Relaxed surfaces of CuPtTe4 (P2/m)

Miller indices refer to the conventional cell with roughly a = 5.2 Å, b = 4.0 Å, c = 7.0 Å, beta = 91.0°. A slab's termination, or an adsorbate's site, needn't be the most stable one. Unless it was free, the lattice is the bulk crystal's, which may come from another functional.

A (100) slab (3 Cu, 3 Pt and 12 Te atoms), relaxed in r2SCAN+rVV10:
18
Lattice="3.9968 0 0 0 6.9812 0 0 0 27.6397" pbc="T T F"
Te 0 4.5 7.065
Te 1.998 1.193 7.31
Cu 0 6.916 8.439
Pt 1.998 3.565 8.611
Te 1.998 5.919 9.835
Te 0 2.531 10.069
Te 0 4.488 12.297
Te 1.998 1.114 12.55
Pt 1.998 3.481 13.82
Cu 0 6.971 13.82
Te 1.998 5.847 15.09
Te 0 2.473 15.343
Te 0 4.43 17.571
Te 1.998 1.042 17.805
Pt 1.998 3.396 19.029
Cu 0 0.045 19.201
Te 1.998 5.768 20.329
Te 0 2.461 20.575
